Relaxed structures from a DFT study of C2H4 adsorbed on bare cubic TaN(100), distorted

They can include metastable forms and reference structures, such as a clean host or a free molecule. Learned potentials proposed many of the starting structures, and made any amorphous part.

A slab (C2H4N48Ta48), relaxed in r2SCAN+rVV10 with the first 32 atoms held:
102
Lattice="12.4087 0 0 0 12.4087 0 0 0 26" pbc="T T F"
N 0 0 5
N 3.102 0 5
N 6.204 0 5
N 9.306 0 5
Ta 1.551 1.551 5
Ta 4.653 1.551 5
Ta 7.755 1.551 5
Ta 10.858 1.551 5
N 0 3.102 5
N 3.102 3.102 5
N 6.204 3.102 5
N 9.306 3.102 5
Ta 1.551 4.653 5
Ta 4.653 4.653 5
Ta 7.755 4.653 5
Ta 10.858 4.653 5
N 0 6.204 5
N 3.102 6.204 5
N 6.204 6.204 5
N 9.306 6.204 5
Ta 1.551 7.755 5
Ta 4.653 7.755 5
Ta 7.755 7.755 5
Ta 10.858 7.755 5
N 0 9.306 5
N 3.102 9.306 5
N 6.204 9.306 5
N 9.306 9.306 5
Ta 1.551 10.858 5
Ta 4.653 10.858 5
Ta 7.755 10.858 5
Ta 10.858 10.858 5
Ta 2.889 0.015 7.144
Ta 9.176 0.031 7.131
N 4.603 1.368 7.108
N 10.868 1.408 7.069
N 7.738 1.724 7.122
N 1.537 1.758 7.104
Ta 3.288 3.102 7.146
Ta 9.448 3.109 7.122
N 1.538 4.446 7.105
N 7.73 4.48 7.124
N 4.604 4.834 7.11
N 10.877 4.801 7.069
Ta 2.889 6.19 7.144
Ta 9.18 6.164 7.134
N 4.602 7.565 7.106
N 10.844 7.575 7.148
N 1.605 7.948 7.107
N 7.787 7.909 7.145
Ta 9.465 9.306 7.113
N 1.604 10.666 7.108
N 7.785 10.695 7.146
N 4.602 11.046 7.107
N 10.845 11.037 7.149
Ta 0.134 0.016 7.224
Ta 6.037 3.101 7.186
Ta 0.136 6.189 7.224
Ta 6.285 6.204 7.231
Ta 3.328 9.305 7.16
Ta 6.073 9.304 7.186
Ta 12.32 9.306 7.224
Ta 6.287 12.406 7.228
Ta 12.23 3.104 7.344
Ta 7.627 1.447 9.225
Ta 1.481 1.508 9.204
Ta 4.767 1.47 9.219
Ta 1.481 4.693 9.205
Ta 4.768 4.734 9.22
Ta 7.628 4.757 9.227
Ta 7.631 7.64 9.243
Ta 4.768 7.672 9.222
Ta 1.438 7.809 9.217
Ta 10.977 7.866 9.244
Ta 10.976 10.744 9.245
Ta 1.438 10.801 9.217
Ta 4.769 10.942 9.223
Ta 7.63 10.973 9.243
N 3.146 3.101 9.33
N 9.209 3.101 9.283
N 3.133 9.306 9.348
N 9.314 9.306 9.347
N 9.289 0.003 9.374
N 3.071 6.224 9.407
N 9.291 6.202 9.377
N 3.07 12.387 9.406
Ta 10.913 1.669 9.461
N 6.205 3.102 9.53
Ta 10.912 4.533 9.463
N 6.235 9.306 9.535
N 0.158 3.101 9.611
N 12.358 6.205 9.575
N 12.357 12.407 9.575
N 6.185 -0.001 9.917
N 6.184 6.205 9.916
N 0.04 9.305 9.873
C 10.732 2.322 11.564
C 10.736 3.876 11.565
H 9.807 1.922 12.003
H 9.82 4.281 12.016
H 11.553 1.916 12.168
H 11.567 4.273 12.163

A slab (C2H4N48Ta48), relaxed in r2SCAN+rVV10 with the first 32 atoms held:
102
Lattice="12.4087 0 0 0 12.4087 0 0 0 26" pbc="T T F"
N 0 0 5
N 3.102 0 5
N 6.204 0 5
N 9.306 0 5
Ta 1.551 1.551 5
Ta 4.653 1.551 5
Ta 7.755 1.551 5
Ta 10.858 1.551 5
N 0 3.102 5
N 3.102 3.102 5
N 6.204 3.102 5
N 9.306 3.102 5
Ta 1.551 4.653 5
Ta 4.653 4.653 5
Ta 7.755 4.653 5
Ta 10.858 4.653 5
N 0 6.204 5
N 3.102 6.204 5
N 6.204 6.204 5
N 9.306 6.204 5
Ta 1.551 7.755 5
Ta 4.653 7.755 5
Ta 7.755 7.755 5
Ta 10.858 7.755 5
N 0 9.306 5
N 3.102 9.306 5
N 6.204 9.306 5
N 9.306 9.306 5
Ta 1.551 10.858 5
Ta 4.653 10.858 5
Ta 7.755 10.858 5
Ta 10.858 10.858 5
N 4.601 1.362 7.106
N 10.844 1.372 7.149
N 1.605 1.743 7.107
N 7.785 1.709 7.146
Ta 9.463 3.102 7.113
N 1.604 4.461 7.107
N 7.786 4.496 7.146
N 4.601 4.842 7.106
N 10.844 4.832 7.149
Ta 2.888 6.219 7.144
Ta 9.178 6.24 7.132
N 4.602 7.574 7.108
N 10.872 7.609 7.069
N 7.733 7.928 7.124
N 1.536 7.962 7.105
Ta 3.286 9.307 7.146
Ta 9.447 9.306 7.121
N 1.536 10.65 7.105
N 7.734 10.685 7.125
N 4.603 11.039 7.108
N 10.871 11.003 7.069
Ta 2.888 12.393 7.144
Ta 9.177 12.374 7.131
Ta 6.285 0.002 7.229
Ta 3.328 3.102 7.161
Ta 6.072 3.102 7.187
Ta 12.319 3.102 7.225
Ta 0.135 6.219 7.224
Ta 6.285 6.203 7.229
Ta 6.036 9.306 7.186
Ta 0.134 12.394 7.224
Ta 12.229 9.306 7.343
Ta 7.629 1.436 9.242
Ta 4.77 1.466 9.223
Ta 1.438 1.605 9.217
Ta 10.978 1.663 9.245
Ta 10.978 4.541 9.245
Ta 1.438 4.599 9.217
Ta 4.77 4.738 9.223
Ta 7.63 4.768 9.242
Ta 1.479 7.716 9.205
Ta 4.767 7.673 9.219
Ta 7.626 7.652 9.227
Ta 1.48 10.897 9.204
Ta 4.767 10.94 9.219
Ta 7.626 10.961 9.227
N 3.132 3.102 9.347
N 9.316 3.102 9.346
N 3.144 9.306 9.33
N 9.209 9.307 9.283
N 3.07 0.02 9.405
N 3.07 6.184 9.405
N 9.289 6.208 9.374
N 9.289 12.405 9.373
N 6.235 3.102 9.536
Ta 10.913 7.873 9.463
N 6.203 9.307 9.532
Ta 10.913 10.739 9.463
N 12.357 0.001 9.576
N 12.357 6.203 9.576
N 0.156 9.306 9.613
N 6.185 0 9.919
N 0.041 3.102 9.874
N 6.185 6.204 9.919
C 10.728 8.529 11.564
C 10.732 10.083 11.565
H 9.801 8.129 11.998
H 9.811 10.488 12.007
H 11.546 8.125 12.174
H 11.557 10.48 12.17

A slab (C2H4N48Ta48), relaxed in r2SCAN+rVV10 with the first 32 atoms held:
102
Lattice="12.4087 0 0 0 12.4087 0 0 0 26" pbc="T T F"
N 0 0 5
N 3.102 0 5
N 6.204 0 5
N 9.306 0 5
Ta 1.551 1.551 5
Ta 4.653 1.551 5
Ta 7.755 1.551 5
Ta 10.858 1.551 5
N 0 3.102 5
N 3.102 3.102 5
N 6.204 3.102 5
N 9.306 3.102 5
Ta 1.551 4.653 5
Ta 4.653 4.653 5
Ta 7.755 4.653 5
Ta 10.858 4.653 5
N 0 6.204 5
N 3.102 6.204 5
N 6.204 6.204 5
N 9.306 6.204 5
Ta 1.551 7.755 5
Ta 4.653 7.755 5
Ta 7.755 7.755 5
Ta 10.858 7.755 5
N 0 9.306 5
N 3.102 9.306 5
N 6.204 9.306 5
N 9.306 9.306 5
Ta 1.551 10.858 5
Ta 4.653 10.858 5
Ta 7.755 10.858 5
Ta 10.858 10.858 5
N 4.628 1.359 7.104
N 10.994 1.429 7.051
N 1.578 1.743 7.105
N 7.62 1.672 7.052
N 1.585 4.455 7.112
N 7.77 4.483 7.13
N 10.801 4.731 7.132
N 4.597 4.856 7.106
Ta 2.879 6.189 7.148
Ta 9.155 6.222 7.107
N 4.609 7.584 7.108
N 1.598 7.927 7.107
Ta 3.326 9.322 7.149
Ta 9.459 9.289 7.108
N 1.61 10.655 7.107
N 7.814 10.781 7.132
N 10.845 11.028 7.13
N 4.622 11.056 7.111
Ta 2.891 0.006 7.154
Ta 9.244 0.157 7.156
Ta 9.37 2.947 7.157
Ta 3.314 3.096 7.154
Ta 6.031 3.103 7.204
Ta 0.141 6.178 7.196
Ta 6.287 6.22 7.224
N 10.857 7.562 7.151
N 7.758 7.949 7.151
Ta 6.065 9.333 7.198
Ta 12.328 9.29 7.224
Ta 0.175 12.407 7.204
Ta 6.29 0.016 7.344
Ta 12.323 3.087 7.343
Ta 4.766 1.544 9.224
Ta 1.434 1.56 9.225
Ta 10.929 4.538 9.232
Ta 1.423 4.591 9.231
Ta 4.771 4.761 9.222
Ta 7.616 4.79 9.233
Ta 4.777 7.687 9.225
Ta 7.633 7.651 9.244
Ta 1.426 7.827 9.225
Ta 10.98 7.862 9.245
Ta 1.431 10.746 9.222
Ta 10.996 10.721 9.233
Ta 4.778 10.918 9.231
Ta 7.684 10.969 9.23
N 9.237 3.193 9.335
N 9.291 6.223 9.348
N 9.319 9.289 9.349
N 9.374 12.318 9.332
Ta 7.764 1.498 9.444
Ta 10.849 1.604 9.443
N 3.131 3.113 9.357
N 3.064 6.212 9.355
N 3.139 9.298 9.357
N 3.071 12.398 9.355
N 6.234 3.123 9.532
N 12.361 6.189 9.548
N 12.378 12.387 9.531
N 6.25 9.321 9.552
N 6.182 0.018 9.779
N 0.022 3.083 9.785
N 6.177 6.226 9.934
N 0.025 9.285 9.94
C 8.53 1.503 11.526
C 10.083 1.597 11.526
H 10.523 0.721 12.024
H 8.088 2.377 12.024
H 8.186 0.628 12.09
H 10.428 2.471 12.091

A slab (C2H4N48Ta48), relaxed in rev-vdW-DF2 with the first 32 atoms held:
102
Lattice="12.4534 0 0 0 12.4534 0 0 0 26.0936" pbc="T T F"
N 0 0 5.018
N 3.113 0 5.018
N 6.226 0 5.018
N 9.339 0 5.018
Ta 1.557 1.557 5.018
Ta 4.67 1.557 5.018
Ta 7.783 1.557 5.018
Ta 10.897 1.557 5.018
N 0 3.113 5.018
N 3.113 3.113 5.018
N 6.226 3.113 5.018
N 9.339 3.113 5.018
Ta 1.557 4.67 5.018
Ta 4.67 4.67 5.018
Ta 7.783 4.67 5.018
Ta 10.897 4.67 5.018
N 0 6.226 5.018
N 3.113 6.226 5.018
N 6.226 6.226 5.018
N 9.339 6.226 5.018
Ta 1.557 7.783 5.018
Ta 4.67 7.783 5.018
Ta 7.783 7.783 5.018
Ta 10.897 7.783 5.018
N 0 9.339 5.018
N 3.113 9.339 5.018
N 6.226 9.339 5.018
N 9.339 9.339 5.018
Ta 1.557 10.897 5.018
Ta 4.67 10.897 5.018
Ta 7.783 10.897 5.018
Ta 10.897 10.897 5.018
N 4.651 1.379 7.149
N 4.651 4.847 7.149
N 4.65 7.607 7.147
N 10.906 7.623 7.088
N 1.562 7.968 7.144
N 7.785 7.955 7.148
N 1.562 10.712 7.144
N 7.785 10.725 7.148
N 4.651 11.072 7.147
N 10.907 11.057 7.088
Ta 2.945 0 7.174
N 10.89 1.384 7.167
N 1.584 1.739 7.159
N 7.809 1.719 7.171
Ta 3.301 3.113 7.176
Ta 6.111 3.113 7.233
Ta 9.495 3.113 7.159
N 1.583 4.487 7.159
N 7.808 4.507 7.171
N 10.891 4.842 7.167
Ta 2.945 6.226 7.174
Ta 9.211 6.248 7.181
Ta 3.286 9.34 7.166
Ta 6.092 9.34 7.228
Ta 9.508 9.34 7.166
Ta 9.211 12.432 7.181
Ta 6.334 0.002 7.257
Ta 12.348 3.113 7.259
Ta 0.119 6.244 7.268
Ta 6.334 6.224 7.257
Ta 12.29 9.34 7.288
Ta 0.119 12.436 7.268
Ta 1.479 1.54 9.268
Ta 4.755 1.53 9.263
Ta 7.689 1.482 9.28
Ta 10.983 1.622 9.273
Ta 10.983 4.603 9.273
Ta 1.479 4.685 9.269
Ta 4.754 4.697 9.263
Ta 7.689 4.745 9.28
Ta 1.508 7.725 9.252
Ta 4.754 7.749 9.257
Ta 7.688 7.707 9.259
N 9.263 9.34 9.338
Ta 4.754 10.932 9.258
Ta 1.509 10.954 9.252
Ta 7.687 10.973 9.259
N 9.332 0 9.444
N 3.143 3.113 9.415
N 9.342 3.113 9.413
N 9.333 6.226 9.444
N 3.157 9.34 9.399
N 3.101 0.015 9.473
N 3.1 6.211 9.473
Ta 10.95 7.862 9.47
N 0.132 9.34 9.543
Ta 10.95 10.816 9.47
N 12.416 0 9.645
N 6.252 3.113 9.614
N 12.416 6.225 9.646
N 6.235 9.34 9.592
N 0.05 3.113 9.716
N 6.199 0.005 9.793
N 6.199 6.222 9.792
C 10.83 8.56 11.579
C 10.832 10.117 11.579
H 9.909 8.157 12.04
H 9.916 10.524 12.047
H 11.671 8.156 12.169
H 11.68 10.519 12.163

A slab (C2H4N48Ta48), relaxed in vdW-DF2 with the first 32 atoms held:
102
Lattice="12.7711 0 0 0 12.7711 0 0 0 26.7592" pbc="T T F"
N 0 0 5.146
N 3.193 0 5.146
N 6.385 0 5.146
N 9.578 0 5.146
Ta 1.596 1.596 5.146
Ta 4.789 1.596 5.146
Ta 7.981 1.596 5.146
Ta 11.175 1.596 5.146
N 0 3.193 5.146
N 3.193 3.193 5.146
N 6.385 3.193 5.146
N 9.578 3.193 5.146
Ta 1.596 4.789 5.146
Ta 4.789 4.789 5.146
Ta 7.981 4.789 5.146
Ta 11.175 4.789 5.146
N 0 6.385 5.146
N 3.193 6.385 5.146
N 6.385 6.385 5.146
N 9.578 6.385 5.146
Ta 1.596 7.981 5.146
Ta 4.789 7.981 5.146
Ta 7.981 7.981 5.146
Ta 11.175 7.981 5.146
N 0 9.578 5.146
N 3.193 9.578 5.146
N 6.385 9.578 5.146
N 9.578 9.578 5.146
Ta 1.596 11.175 5.146
Ta 4.789 11.175 5.146
Ta 7.981 11.175 5.146
Ta 11.175 11.175 5.146
N 11.318 7.889 7.223
N 11.133 11.217 7.24
Ta 9.451 0.038 7.325
N 4.711 1.431 7.33
N 1.639 1.776 7.329
Ta 9.703 3.149 7.324
N 1.645 4.577 7.313
N 4.693 4.988 7.327
N 4.71 7.82 7.339
N 1.568 10.963 7.344
N 7.985 11.03 7.338
N 4.699 11.389 7.331
N 11.171 1.4 7.415
N 7.964 1.788 7.402
Ta 3.425 3.208 7.373
Ta 6.219 3.23 7.404
N 8.046 4.736 7.367
N 11.127 4.96 7.369
Ta 0.171 6.38 7.417
Ta 2.93 6.396 7.363
Ta 9.539 6.586 7.36
N 7.828 8.117 7.379
N 1.567 8.195 7.359
Ta 9.633 9.412 7.372
Ta 3.377 9.595 7.372
Ta 6.165 9.609 7.384
Ta 0.138 12.74 7.427
Ta 2.922 12.748 7.363
Ta 6.43 0.025 7.482
Ta 12.687 3.178 7.483
Ta 6.4 6.388 7.517
Ta 12.621 9.591 7.666
Ta 4.923 1.497 9.54
Ta 1.45 1.701 9.532
Ta 1.452 4.69 9.524
Ta 7.841 4.965 9.544
Ta 4.899 7.876 9.546
Ta 1.47 7.987 9.543
Ta 1.458 11.173 9.548
Ta 4.91 11.309 9.53
Ta 7.806 11.307 9.522
N 3.152 0.023 9.615
Ta 7.824 1.445 9.567
Ta 11.322 1.747 9.581
N 3.189 3.19 9.58
N 9.627 3.199 9.597
Ta 11.323 4.644 9.55
Ta 4.932 4.91 9.55
N 3.15 6.375 9.622
Ta 7.794 7.877 9.562
N 3.195 9.585 9.563
N 9.44 9.622 9.566
N 9.51 12.737 9.632
N 9.528 6.423 9.651
N 6.426 3.213 9.778
N 12.704 6.399 9.821
Ta 11.187 8.12 9.82
N 6.343 9.591 9.78
Ta 11.196 11.018 9.849
N 12.688 12.753 9.84
N 0.133 9.571 10.038
N 6.349 0.006 10.284
N 0.028 3.201 10.277
N 6.346 6.394 10.294
C 10.947 8.788 11.968
C 10.989 10.354 11.989
H 9.998 8.409 12.364
H 10.069 10.779 12.412
H 11.745 8.355 12.582
H 11.821 10.729 12.595

A slab (C2H4N48Ta48), relaxed in RPBE with the first 32 atoms held:
102
Lattice="12.5552 0 0 0 12.5552 0 0 0 26.3068" pbc="T T F"
N 0 0 5.059
N 3.139 0 5.059
N 6.277 0 5.059
N 9.416 0 5.059
Ta 1.569 1.569 5.059
Ta 4.708 1.569 5.059
Ta 7.846 1.569 5.059
Ta 10.986 1.569 5.059
N 0 3.139 5.059
N 3.139 3.139 5.059
N 6.277 3.139 5.059
N 9.416 3.139 5.059
Ta 1.569 4.708 5.059
Ta 4.708 4.708 5.059
Ta 7.846 4.708 5.059
Ta 10.986 4.708 5.059
N 0 6.277 5.059
N 3.139 6.277 5.059
N 6.277 6.277 5.059
N 9.416 6.277 5.059
Ta 1.569 7.846 5.059
Ta 4.708 7.846 5.059
Ta 7.846 7.846 5.059
Ta 10.986 7.846 5.059
N 0 9.416 5.059
N 3.139 9.416 5.059
N 6.277 9.416 5.059
N 9.416 9.416 5.059
Ta 1.569 10.986 5.059
Ta 4.708 10.986 5.059
Ta 7.846 10.986 5.059
Ta 10.986 10.986 5.059
N 11 7.697 7.146
N 11 11.135 7.146
N 4.666 1.386 7.195
N 10.968 1.393 7.231
N 7.877 1.728 7.23
N 1.618 1.761 7.2
Ta 9.567 3.139 7.209
N 1.618 4.517 7.2
N 7.877 4.549 7.23
N 4.666 4.891 7.195
N 10.969 4.884 7.231
Ta 2.943 6.284 7.234
Ta 9.293 6.309 7.227
N 4.665 7.671 7.197
N 1.556 8.043 7.193
N 7.836 8.021 7.207
Ta 3.313 9.416 7.232
Ta 9.566 9.416 7.223
N 1.556 10.789 7.193
N 7.836 10.812 7.207
N 4.664 11.161 7.197
Ta 2.943 12.548 7.234
Ta 9.292 12.523 7.227
Ta 6.361 0.001 7.292
Ta 3.351 3.139 7.25
Ta 6.157 3.139 7.275
Ta 12.467 3.139 7.289
Ta 0.121 6.291 7.304
Ta 6.361 6.276 7.292
Ta 6.126 9.416 7.269
Ta 0.121 12.541 7.304
Ta 12.376 9.416 7.399
Ta 4.814 1.491 9.33
Ta 7.721 1.457 9.345
Ta 1.467 1.611 9.326
Ta 11.107 1.677 9.345
Ta 11.107 4.6 9.345
Ta 1.467 4.666 9.326
Ta 4.814 4.786 9.33
Ta 7.721 4.821 9.345
Ta 7.719 7.748 9.325
Ta 1.506 7.8 9.309
Ta 4.814 7.769 9.325
Ta 1.506 11.032 9.309
Ta 4.814 11.063 9.326
Ta 7.719 11.085 9.325
N 9.32 9.416 9.42
N 3.105 0.017 9.547
N 3.171 3.139 9.485
N 9.433 3.139 9.478
N 3.105 6.26 9.547
N 9.39 6.28 9.505
N 3.187 9.416 9.461
N 9.39 12.553 9.505
Ta 11.04 7.962 9.581
Ta 11.04 10.87 9.581
N 12.512 0.002 9.698
N 6.301 3.139 9.661
N 12.512 6.275 9.698
N 0.153 9.416 9.685
N 6.268 9.416 9.653
N 6.255 0.001 10.008
N 0.047 3.139 9.956
N 6.255 6.277 10.008
C 10.912 8.634 11.718
C 10.914 10.198 11.718
H 9.992 8.231 12.178
H 9.999 10.604 12.183
H 11.748 8.226 12.312
H 11.756 10.603 12.308
